Relaxed surfaces of H7Ni8 (Fm-3m)

Miller indices refer to the conventional cell with roughly a = 7.3 Å. A slab's termination, or an adsorbate's site, needn't be the most stable one. Unless it was free, the lattice is the bulk crystal's, which may come from another functional.

A (100) slab with H added as an adsorbate (H15Ni16), relaxed in r2SCAN with the first 15 atoms held:
31
Lattice="5.1692 0 0 0 5.1692 0 0 0 19.4771" pbc="T T F"
H 1.298 1.298 5.564
H 3.871 1.298 5.564
H 1.298 3.871 5.564
H 3.871 3.871 5.564
Ni 0 0 5.824
Ni 2.585 0 5.831
Ni 0 2.585 5.831
Ni 2.585 2.585 5.855
H 0 0 7.582
H 2.585 0 7.582
Ni 1.302 1.302 7.582
Ni 3.867 1.302 7.582
H 0 2.585 7.582
Ni 1.302 3.867 7.582
Ni 3.867 3.867 7.582
Ni 0 0 9.394
Ni 2.585 0 9.393
H 1.302 1.302 9.394
H 3.867 1.302 9.394
Ni 0 2.585 9.393
Ni 2.585 2.585 9.389
H 1.302 3.867 9.394
H 3.867 3.867 9.394
Ni 1.292 1.292 11.169
Ni 3.877 1.292 11.169
Ni 1.292 3.877 11.169
Ni 3.877 3.877 11.169
H 2.585 0 11.438
H 0 2.585 11.438
H 2.585 2.585 11.431
H 0 0 11.455
